Relaxed structures from a DFT study of the fcc Ir(111) / 7 atomic planes of N-terminated WC-type TaN(0001) / fcc Ir(111) junction

They can include metastable forms and reference structures, such as a clean host or a free molecule. Learned potentials proposed many of the starting structures, and made any amorphous part.

The stack (Ir154N52Ta39), relaxed in r2SCAN under constraints:
245
Lattice="10.7794 0 0 -5.3897 9.3352 0 0 0 43" pbc="T T F"
Ir 1.148 1.485 6.5
Ir 3.843 1.485 6.5
Ir 6.538 1.485 6.5
Ir 9.233 1.485 6.5
Ir -0.199 3.818 6.5
Ir 2.496 3.818 6.5
Ir 5.191 3.818 6.5
Ir 7.886 3.818 6.5
Ir -1.546 6.152 6.5
Ir 1.148 6.152 6.5
Ir 3.843 6.152 6.5
Ir 6.538 6.152 6.5
Ir -2.894 8.486 6.5
Ir -0.199 8.486 6.5
Ir 2.496 8.486 6.5
Ir 5.191 8.486 6.5
Ir -0.199 0.707 8.73
Ir 2.496 0.707 8.73
Ir 5.191 0.707 8.73
Ir 7.886 0.707 8.73
Ir -1.546 3.04 8.73
Ir 1.148 3.04 8.73
Ir 3.843 3.04 8.73
Ir 6.538 3.04 8.73
Ir -2.894 5.374 8.73
Ir -0.199 5.374 8.73
Ir 2.496 5.374 8.73
Ir 5.191 5.374 8.73
Ir -4.241 7.708 8.73
Ir -1.546 7.708 8.73
Ir 1.148 7.708 8.73
Ir 3.843 7.708 8.73
Ir 2.495 2.266 10.938
Ir 5.192 2.258 10.937
Ir 7.889 2.255 10.945
Ir -1.547 4.596 10.915
Ir 1.151 4.604 10.946
Ir 3.849 4.602 10.947
Ir 6.543 4.594 10.95
Ir -2.905 6.928 10.945
Ir -0.203 6.925 10.949
Ir 2.498 6.928 10.94
Ir 5.189 6.935 10.939
Ir -4.252 9.267 10.946
Ir -1.554 9.263 10.938
Ir 1.148 9.255 10.947
Ir 3.837 9.263 10.94
Ir -0.204 2.268 10.952
Ir 6.553 1.443 13.179
Ir 1.121 1.532 13.178
Ir 3.841 1.485 13.17
Ir 9.216 1.465 13.196
Ir -0.21 3.845 13.165
Ir 5.241 3.815 13.175
Ir 7.908 3.813 13.158
Ir 2.521 3.853 13.178
Ir -1.565 6.134 13.155
Ir 1.172 6.149 13.194
Ir 3.873 6.169 13.193
Ir 6.527 6.177 13.192
Ir -0.228 8.443 13.176
Ir 2.495 8.449 13.194
Ir -2.94 8.493 13.177
Ir 5.158 8.507 13.192
Ir 5.145 0.605 15.329
Ir 2.428 0.792 15.329
Ir 6.713 2.92 15.338
Ir 3.95 3.053 15.329
Ir 1.165 3.252 15.338
Ir -1.561 4.609 15.268
Ir -1.743 7.609 15.335
Ir 7.904 0.45 15.398
Ir -0.262 0.955 15.38
Ir 5.432 5.302 15.374
Ir 2.706 5.521 15.398
Ir 0.961 7.53 15.377
Ir -4.478 7.816 15.395
N -0.703 1.683 17.195
N 7.113 2.475 17.226
N 1.336 3.822 17.228
N -1.549 4.593 17.195
N 6.278 5.314 17.19
N 3.369 6.064 17.186
N 0.548 6.789 17.193
N -2.328 7.484 17.222
N 5.49 8.124 17.181
N 2.647 8.933 17.186
N 5.088 0.334 17.289
N 2.217 0.974 17.289
N 4.206 3.137 17.29
Ta 0.517 0.497 18.37
Ta 8.398 1.257 18.367
Ta 5.495 1.977 18.428
Ta 2.578 2.669 18.428
Ta -0.321 3.376 18.361
Ta 7.558 4.135 18.351
Ta 4.642 4.849 18.367
Ta 1.752 5.543 18.365
Ta -1.113 6.269 18.352
Ta -4.028 6.981 18.355
Ta 3.837 7.707 18.368
Ta 0.962 8.436 18.372
Ta -1.952 9.134 18.425
N -1.549 4.592 19.843
N 6.321 5.315 19.846
N 5.09 0.286 19.895
N 2.173 0.997 19.894
N -0.728 1.716 19.859
N 7.152 2.443 19.869
N 4.245 3.162 19.894
N 1.345 3.869 19.874
N 3.419 6.027 19.859
N 0.53 6.748 19.855
N -2.374 7.467 19.861
N 5.494 8.185 19.855
N 2.593 8.905 19.863
Ta 7.57 4.114 21.245
Ta -1.135 6.271 21.246
Ta 6.735 6.986 21.249
Ta 0.518 0.52 21.276
Ta 8.399 1.241 21.273
Ta 5.497 1.964 21.291
Ta 2.589 2.678 21.295
Ta -0.308 3.395 21.261
Ta 4.662 4.833 21.27
Ta 1.763 5.551 21.27
Ta 3.834 7.704 21.268
Ta 0.939 8.426 21.279
Ta -1.967 9.142 21.286
N -1.545 4.594 22.642
N 6.32 5.304 22.645
N -2.388 7.468 22.65
N 5.083 0.29 22.694
N 2.172 0.997 22.693
N -0.719 1.718 22.68
N 7.166 2.439 22.67
N 4.253 3.16 22.693
N 1.344 3.881 22.685
N 3.415 6.027 22.68
N 0.518 6.756 22.666
N 5.487 8.175 22.666
N 2.595 8.902 22.684
Ta 7.584 4.106 24.11
Ta -1.139 6.285 24.111
Ta 6.722 6.976 24.113
Ta 0.504 0.514 24.178
Ta 8.422 1.241 24.176
Ta 5.51 1.954 24.186
Ta 2.59 2.68 24.182
Ta -0.285 3.409 24.169
Ta 4.662 4.805 24.173
Ta 1.762 5.567 24.174
Ta 3.822 7.685 24.174
Ta 0.925 8.444 24.181
Ta -1.992 9.157 24.181
N -1.548 4.643 25.249
N -0.701 1.76 25.344
N 7.21 2.456 25.313
N 6.363 5.28 25.251
N 3.44 5.992 25.345
N 0.477 6.787 25.312
N -2.429 7.443 25.252
N 5.478 8.127 25.312
N 2.595 8.903 25.339
N 5.035 0.287 25.351
N 2.121 1.036 25.361
N 4.246 3.096 25.362
N 1.399 3.907 25.358
Ir 1.452 0.491 27.145
Ir 5.053 2.787 27.148
Ir 1.263 4.757 27.145
Ir 4.182 0.271 27.164
Ir -0.291 2.501 27.162
Ir 7.786 2.583 27.204
Ir -1.496 4.911 27.21
Ir 6.567 5.099 27.211
Ir 3.877 5.262 27.16
Ir 0.074 7.227 27.202
Ir -2.69 7.358 27.212
Ir 5.304 7.558 27.202
Ir 2.579 8.912 27.268
Ir -0.081 1.12 29.346
Ir 2.621 1.14 29.348
Ir 5.274 1.147 29.348
Ir 1.242 3.42 29.347
Ir 3.905 3.477 29.348
Ir 2.574 5.771 29.344
Ir 7.961 1.104 29.383
Ir -1.481 3.413 29.363
Ir 6.587 3.464 29.362
Ir -0.089 5.749 29.361
Ir -2.801 5.791 29.371
Ir 5.259 5.838 29.362
Ir -1.401 8.121 29.365
Ir 1.266 8.119 29.381
Ir -4.121 8.159 29.363
Ir 3.926 8.151 29.375
Ir 1.244 1.898 31.6
Ir 3.936 1.905 31.601
Ir 6.621 1.898 31.595
Ir 9.322 1.896 31.59
Ir -0.105 4.226 31.593
Ir 2.584 4.233 31.6
Ir 5.274 4.238 31.594
Ir 7.972 4.233 31.602
Ir -1.451 6.564 31.603
Ir 1.246 6.561 31.595
Ir 3.932 6.574 31.588
Ir 6.632 6.572 31.602
Ir -2.794 8.908 31.593
Ir -0.1 8.9 31.59
Ir 2.589 8.902 31.624
Ir 5.287 8.91 31.593
Ir 1.242 0.344 33.81
Ir 3.937 0.344 33.81
Ir 6.631 0.344 33.81
Ir 9.326 0.344 33.81
Ir -0.106 2.678 33.81
Ir 2.589 2.678 33.81
Ir 5.284 2.678 33.81
Ir 7.979 2.678 33.81
Ir -1.453 5.012 33.81
Ir 1.242 5.012 33.81
Ir 3.937 5.012 33.81
Ir 6.631 5.012 33.81
Ir -2.801 7.346 33.81
Ir -0.106 7.346 33.81
Ir 2.589 7.346 33.81
Ir 5.284 7.346 33.81
Ir -0.106 1.122 36.04
Ir 2.589 1.122 36.04
Ir 5.284 1.122 36.04
Ir 7.979 1.122 36.04
Ir -1.453 3.456 36.04
Ir 1.242 3.456 36.04
Ir 3.937 3.456 36.04
Ir 6.631 3.456 36.04
Ir -2.801 5.79 36.04
Ir -0.106 5.79 36.04
Ir 2.589 5.79 36.04
Ir 5.284 5.79 36.04
Ir -4.148 8.124 36.04
Ir -1.453 8.124 36.04
Ir 1.242 8.124 36.04
Ir 3.937 8.124 36.04

The stack (Ir156N52Ta39), relaxed in r2SCAN under constraints:
247
Lattice="10.7794 0 0 -5.3897 9.3352 0 0 0 43" pbc="T T F"
Ir 0.405 2.035 6.5
Ir 3.1 2.035 6.5
Ir 5.795 2.035 6.5
Ir 8.489 2.035 6.5
Ir -0.943 4.369 6.5
Ir 1.752 4.369 6.5
Ir 4.447 4.369 6.5
Ir 7.142 4.369 6.5
Ir -2.29 6.703 6.5
Ir 0.405 6.703 6.5
Ir 3.1 6.703 6.5
Ir 5.795 6.703 6.5
Ir -3.637 9.037 6.5
Ir -0.943 9.037 6.5
Ir 1.752 9.037 6.5
Ir 4.447 9.037 6.5
Ir 1.752 1.258 8.73
Ir 4.447 1.258 8.73
Ir 7.142 1.258 8.73
Ir 9.837 1.258 8.73
Ir 0.405 3.591 8.73
Ir 3.1 3.591 8.73
Ir 5.795 3.591 8.73
Ir 8.489 3.591 8.73
Ir -0.943 5.925 8.73
Ir 1.752 5.925 8.73
Ir 4.447 5.925 8.73
Ir 7.142 5.925 8.73
Ir -2.29 8.259 8.73
Ir 0.405 8.259 8.73
Ir 3.1 8.259 8.73
Ir 5.795 8.259 8.73
Ir 3.1 0.48 10.946
Ir 5.786 0.484 10.934
Ir 8.488 0.481 10.938
Ir -0.944 2.809 10.947
Ir 1.757 2.809 10.946
Ir 4.452 2.817 10.938
Ir 7.136 2.815 10.939
Ir -2.293 5.146 10.934
Ir 0.409 5.146 10.927
Ir 3.104 5.149 10.938
Ir 5.793 5.145 10.948
Ir -0.948 7.479 10.936
Ir 1.749 7.489 10.931
Ir 4.449 7.483 10.95
Ir 0.406 0.474 10.955
Ir -3.645 7.48 10.95
Ir 0.398 2.01 13.192
Ir 3.114 1.983 13.196
Ir 5.813 2.058 13.188
Ir 8.502 2.077 13.174
Ir 1.74 4.337 13.159
Ir 4.438 4.328 13.199
Ir -0.965 4.396 13.157
Ir 7.099 4.398 13.179
Ir -2.323 6.728 13.18
Ir 0.413 6.701 13.152
Ir 3.107 6.688 13.174
Ir 5.755 6.701 13.203
Ir -3.658 9.014 13.193
Ir -0.913 9.036 13.171
Ir 1.791 9.044 13.155
Ir 4.464 9.028 13.184
Ir 7.226 1.299 15.308
Ir 0.316 3.609 15.35
Ir 8.37 3.731 15.323
Ir 1.744 5.869 15.325
Ir -0.952 5.99 15.326
Ir 0.513 8.265 15.316
Ir 1.669 1.139 15.393
Ir 4.619 1.312 15.379
Ir 2.994 3.451 15.353
Ir 4.403 5.751 15.38
Ir 7.063 6.135 15.383
Ir 3.197 8.192 15.357
Ir -2.194 8.341 15.402
Ir 9.808 1.303 15.474
N 0.546 0.561 17.079
N 8.437 1.222 17.128
N 5.445 1.943 17.156
N 2.627 2.84 17.238
N 7.671 4.068 17.176
N 4.693 4.912 17.171
N -4.02 6.991 17.163
N 3.897 7.769 17.175
N -1.954 9.122 17.232
N -0.2 3.471 17.276
N 1.773 5.633 17.301
N -1.04 6.244 17.292
N 0.867 8.387 17.279
Ta 7.167 2.425 18.324
Ta 4.306 3.195 18.348
Ta 6.379 5.311 18.317
Ta 5.542 8.231 18.337
Ta 5.083 0.325 18.393
Ta 2.199 1.054 18.359
Ta -0.682 1.742 18.364
Ta 1.4 3.906 18.443
Ta -1.531 4.588 18.4
Ta 3.477 6.091 18.367
Ta -2.377 7.466 18.363
Ta 2.608 8.924 18.368
Ta 0.556 6.774 18.469
N 0.554 0.563 19.832
N 8.426 1.255 19.83
N 5.519 1.984 19.841
N 7.604 4.124 19.836
N 4.71 4.863 19.83
N -3.999 7.015 19.833
N 3.872 7.739 19.847
N 2.62 2.7 19.874
N -0.277 3.405 19.888
N 1.805 5.582 19.907
N -1.116 6.291 19.892
N 0.962 8.453 19.891
N -1.956 9.176 19.86
Ta 7.186 2.459 21.227
Ta 4.28 3.177 21.245
Ta 6.357 5.338 21.221
Ta 5.525 8.213 21.241
Ta 5.106 0.309 21.273
Ta 2.207 1.025 21.274
Ta -0.692 1.744 21.269
Ta 1.385 3.899 21.301
Ta -1.518 4.615 21.274
Ta 3.458 6.058 21.264
Ta 0.553 6.776 21.311
Ta -2.354 7.492 21.268
Ta 2.624 8.929 21.267
N 5.524 1.97 22.641
N 7.607 4.143 22.625
N 4.688 4.852 22.635
N -4.015 7.018 22.636
N 0.545 0.55 22.673
N 8.428 1.268 22.656
N 2.627 2.683 22.681
N -0.261 3.424 22.696
N 1.81 5.577 22.701
N -1.105 6.302 22.693
N 3.854 7.743 22.669
N 0.968 8.463 22.711
N -1.945 9.156 22.698
Ta 7.204 2.47 24.087
Ta 4.273 3.151 24.123
Ta 6.359 5.338 24.061
Ta 5.499 8.225 24.129
Ta 5.12 0.307 24.17
Ta 2.191 0.99 24.193
Ta -0.666 1.758 24.173
Ta 1.405 3.873 24.208
Ta -1.497 4.655 24.169
Ta 3.429 6.03 24.169
Ta 0.569 6.795 24.203
Ta -2.369 7.488 24.165
Ta 2.615 8.956 24.176
N 7.576 4.197 25.23
N 4.763 4.805 25.236
N 6.668 6.952 25.25
N 8.436 1.408 25.29
N 5.603 2.038 25.253
N 2.696 2.629 25.347
N 3.853 7.687 25.297
N 0.47 0.508 25.367
N -0.279 3.474 25.356
N 1.786 5.553 25.369
N -1.078 6.333 25.36
N -1.931 9.124 25.4
N 0.961 8.462 25.456
Ir -0.577 4.316 27.146
Ir 2.085 4.697 27.148
Ir 3.607 6.905 27.127
Ir 2.078 9.039 27.138
Ir -0.564 9.206 27.058
Ir 5.029 9.212 27.147
Ir 8.794 2.015 27.179
Ir 6.116 2.174 27.18
Ir 3.39 2.295 27.204
Ir 7.544 4.433 27.205
Ir 4.848 4.555 27.203
Ir -1.783 6.759 27.174
Ir 6.313 6.83 27.213
Ir -3.146 9.201 27.221
Ir 8.913 0.548 29.334
Ir 0.833 0.623 29.341
Ir 6.198 0.575 29.338
Ir -0.542 2.893 29.33
Ir 2.119 2.963 29.35
Ir 0.776 5.266 29.327
Ir 3.477 5.293 29.349
Ir -0.516 7.593 29.347
Ir 2.142 7.579 29.337
Ir 3.521 0.643 29.356
Ir 7.539 2.903 29.371
Ir 4.834 2.961 29.373
Ir -1.872 5.253 29.356
Ir 6.212 5.266 29.377
Ir -3.189 7.609 29.375
Ir 4.887 7.602 29.358
Ir -0.527 1.382 31.592
Ir 2.156 1.38 31.591
Ir 4.856 1.374 31.583
Ir 7.557 1.374 31.584
Ir -1.876 3.714 31.592
Ir 0.813 3.709 31.581
Ir 3.507 3.711 31.596
Ir 6.209 3.711 31.603
Ir -0.531 6.049 31.58
Ir 2.155 6.045 31.58
Ir 4.852 6.045 31.594
Ir -3.231 6.054 31.599
Ir -4.583 8.385 31.596
Ir -1.882 8.381 31.592
Ir 0.815 8.374 31.576
Ir 3.51 8.38 31.585
Ir 0.815 2.156 33.8
Ir 3.51 2.156 33.8
Ir 6.204 2.156 33.8
Ir 8.899 2.156 33.8
Ir -0.533 4.49 33.8
Ir 2.162 4.49 33.8
Ir 4.857 4.49 33.8
Ir 7.552 4.49 33.8
Ir -1.88 6.824 33.8
Ir 0.815 6.824 33.8
Ir 3.51 6.824 33.8
Ir 6.204 6.824 33.8
Ir -3.228 9.158 33.8
Ir -0.533 9.158 33.8
Ir 2.162 9.158 33.8
Ir 4.857 9.158 33.8
Ir 0.815 0.6 36.03
Ir 3.51 0.6 36.03
Ir 6.204 0.6 36.03
Ir 8.899 0.6 36.03
Ir -0.533 2.934 36.03
Ir 2.162 2.934 36.03
Ir 4.857 2.934 36.03
Ir 7.552 2.934 36.03
Ir -1.88 5.268 36.03
Ir 0.815 5.268 36.03
Ir 3.51 5.268 36.03
Ir 6.204 5.268 36.03
Ir -3.228 7.602 36.03
Ir -0.533 7.602 36.03
Ir 2.162 7.602 36.03
Ir 4.857 7.602 36.03

The stack (Ir155N52Ta39), relaxed in r2SCAN under constraints:
246
Lattice="10.7794 0 0 -5.3897 9.3352 0 0 0 43" pbc="T T F"
Ir 1.148 1.485 6.5
Ir 3.843 1.485 6.5
Ir 6.538 1.485 6.5
Ir 9.233 1.485 6.5
Ir -0.199 3.818 6.5
Ir 2.496 3.818 6.5
Ir 5.191 3.818 6.5
Ir 7.886 3.818 6.5
Ir -1.546 6.152 6.5
Ir 1.148 6.152 6.5
Ir 3.843 6.152 6.5
Ir 6.538 6.152 6.5
Ir -2.894 8.486 6.5
Ir -0.199 8.486 6.5
Ir 2.496 8.486 6.5
Ir 5.191 8.486 6.5
Ir -0.199 0.707 8.73
Ir 2.496 0.707 8.73
Ir 5.191 0.707 8.73
Ir 7.886 0.707 8.73
Ir -1.546 3.04 8.73
Ir 1.148 3.04 8.73
Ir 3.843 3.04 8.73
Ir 6.538 3.04 8.73
Ir -2.894 5.374 8.73
Ir -0.199 5.374 8.73
Ir 2.496 5.374 8.73
Ir 5.191 5.374 8.73
Ir -4.241 7.708 8.73
Ir -1.546 7.708 8.73
Ir 1.148 7.708 8.73
Ir 3.843 7.708 8.73
Ir -0.203 2.273 10.939
Ir 2.498 2.261 10.93
Ir 5.196 2.253 10.94
Ir 7.887 2.261 10.945
Ir -1.551 4.609 10.947
Ir 1.154 4.606 10.94
Ir 3.851 4.597 10.937
Ir -2.905 6.925 10.948
Ir 2.498 6.936 10.939
Ir 5.18 6.933 10.947
Ir -4.254 9.266 10.939
Ir -1.548 9.254 10.945
Ir 1.151 9.261 10.943
Ir 3.841 9.266 10.931
Ir 6.542 4.597 10.951
Ir -0.199 6.935 10.951
Ir 6.527 1.447 13.175
Ir 1.128 1.512 13.165
Ir 3.83 1.452 13.171
Ir 9.225 1.522 13.176
Ir 2.524 3.821 13.167
Ir 5.218 3.788 13.169
Ir 7.89 3.846 13.188
Ir -0.194 3.878 13.17
Ir -1.574 6.164 13.195
Ir 1.197 6.179 13.185
Ir 3.876 6.155 13.191
Ir 6.528 6.151 13.21
Ir -2.949 8.475 13.169
Ir -0.218 8.452 13.2
Ir 2.524 8.473 13.171
Ir 5.156 8.499 13.174
Ir 2.384 0.698 15.326
Ir 7.924 0.675 15.318
Ir 3.888 2.955 15.332
Ir 1.18 3.137 15.333
Ir -1.543 3.288 15.349
Ir 5.342 5.226 15.348
Ir 5.112 0.521 15.381
Ir -0.283 0.877 15.379
Ir 6.582 2.887 15.382
Ir 2.654 5.402 15.358
Ir -0.1 5.555 15.381
Ir -1.849 7.596 15.354
Ir 1.43 7.719 15.445
Ir 6.245 7.739 15.405
N 2.426 8.448 17.105
N 6.951 2.106 17.216
N -1.695 4.117 17.184
N 6.13 4.95 17.183
N 3.224 5.671 17.244
N 0.377 6.297 17.203
N -2.459 7.083 17.186
N 5.361 7.752 17.183
N 2.114 0.637 17.296
N 9.974 1.272 17.263
N 4.066 2.795 17.304
N 1.207 3.39 17.304
N -0.428 9.291 17.274
Ta 6.629 6.595 18.348
Ta 0.402 0.09 18.384
Ta 8.244 0.834 18.359
Ta 5.361 1.582 18.424
Ta -0.471 2.971 18.411
Ta 7.424 3.732 18.36
Ta 4.506 4.474 18.394
Ta 1.609 5.129 18.408
Ta -1.271 5.846 18.357
Ta 3.697 7.332 18.373
Ta 0.803 8.023 18.378
Ta -2.076 8.734 18.409
Ta 2.465 2.279 18.473
N 2.45 8.507 19.847
N 2.047 0.595 19.906
N 9.906 1.307 19.878
N 7.019 2.036 19.865
N 4.115 2.765 19.913
N 1.207 3.469 19.912
N -1.695 4.184 19.861
N 6.184 4.923 19.852
N 3.281 5.636 19.883
N 0.388 6.338 19.866
N -2.506 7.063 19.86
N 5.364 7.793 19.863
N -0.434 9.215 19.895
Ta 0.384 0.12 21.288
Ta 8.261 0.84 21.278
Ta 5.362 1.562 21.298
Ta 2.456 2.277 21.318
Ta -0.448 2.992 21.287
Ta 7.432 3.713 21.256
Ta 4.529 4.436 21.285
Ta 1.626 5.151 21.294
Ta -1.273 5.869 21.256
Ta 6.601 6.588 21.253
Ta 3.699 7.306 21.276
Ta 0.8 8.024 21.284
Ta -2.101 8.739 21.289
N 2.039 0.596 22.706
N 9.923 1.314 22.695
N 7.03 2.038 22.679
N 4.121 2.761 22.707
N 1.209 3.48 22.707
N -1.684 4.196 22.656
N 6.187 4.907 22.655
N 3.28 5.631 22.695
N 0.379 6.358 22.679
N -2.524 7.069 22.656
N 5.353 7.775 22.675
N 2.458 8.503 22.691
N -0.443 9.226 22.699
Ta 7.448 3.708 24.122
Ta -1.275 5.887 24.122
Ta 6.588 6.578 24.121
Ta 0.369 0.113 24.19
Ta 8.285 0.84 24.186
Ta 5.375 1.555 24.194
Ta 2.457 2.28 24.198
Ta -0.421 3.009 24.187
Ta 4.527 4.407 24.187
Ta 1.626 5.169 24.192
Ta 3.687 7.286 24.185
Ta 0.788 8.046 24.188
Ta -2.127 8.757 24.189
N 7.076 2.057 25.323
N -1.684 4.245 25.262
N 6.23 4.883 25.261
N 0.341 6.39 25.323
N -2.565 7.045 25.261
N 5.343 7.728 25.322
N 2.459 8.502 25.348
N 1.987 0.635 25.372
N 9.943 1.359 25.357
N 4.114 2.698 25.375
N 1.265 3.507 25.374
N 3.307 5.595 25.358
N -0.489 9.224 25.358
Ir 1.321 0.092 27.157
Ir -0.424 2.103 27.173
Ir 7.654 2.181 27.214
Ir 4.922 2.389 27.159
Ir 1.132 4.361 27.158
Ir -1.628 4.514 27.222
Ir 6.436 4.701 27.222
Ir 3.747 4.864 27.171
Ir -0.059 6.83 27.214
Ir -2.82 6.961 27.222
Ir 5.176 7.157 27.212
Ir -1.338 9.21 27.174
Ir 2.434 8.524 27.277
Ir -0.212 0.722 29.356
Ir 2.49 0.743 29.358
Ir 7.83 0.708 29.395
Ir 5.143 0.75 29.359
Ir -1.612 3.015 29.374
Ir 1.112 3.023 29.358
Ir 3.774 3.08 29.359
Ir 6.456 3.067 29.373
Ir -2.932 5.393 29.381
Ir -0.22 5.351 29.372
Ir 2.443 5.375 29.355
Ir 5.128 5.442 29.372
Ir -1.532 7.724 29.375
Ir 1.134 7.723 29.392
Ir -4.251 7.762 29.373
Ir 3.794 7.755 29.381
Ir 1.114 1.501 31.61
Ir 3.806 1.508 31.611
Ir 6.491 1.501 31.606
Ir 9.192 1.499 31.601
Ir -0.236 3.829 31.603
Ir 2.454 3.837 31.61
Ir 5.144 3.841 31.605
Ir 7.842 3.836 31.613
Ir -1.582 6.167 31.613
Ir 1.115 6.163 31.606
Ir 3.802 6.177 31.597
Ir 6.501 6.175 31.613
Ir -2.925 8.511 31.604
Ir -0.231 8.503 31.6
Ir 2.459 8.504 31.634
Ir 5.156 8.512 31.603
Ir -0.236 2.281 33.82
Ir 2.459 2.281 33.82
Ir 5.153 2.281 33.82
Ir 7.848 2.281 33.82
Ir -1.584 4.615 33.82
Ir 1.111 4.615 33.82
Ir 3.806 4.615 33.82
Ir 6.501 4.615 33.82
Ir -2.931 6.949 33.82
Ir -0.236 6.949 33.82
Ir 2.459 6.949 33.82
Ir 5.153 6.949 33.82
Ir -4.278 9.283 33.82
Ir -1.584 9.283 33.82
Ir 1.111 9.283 33.82
Ir 3.806 9.283 33.82
Ir -0.236 0.725 36.05
Ir 2.459 0.725 36.05
Ir 5.153 0.725 36.05
Ir 7.848 0.725 36.05
Ir -1.584 3.059 36.05
Ir 1.111 3.059 36.05
Ir 3.806 3.059 36.05
Ir 6.501 3.059 36.05
Ir -2.931 5.393 36.05
Ir -0.236 5.393 36.05
Ir 2.459 5.393 36.05
Ir 5.153 5.393 36.05
Ir -4.278 7.727 36.05
Ir -1.584 7.727 36.05
Ir 1.111 7.727 36.05
Ir 3.806 7.727 36.05
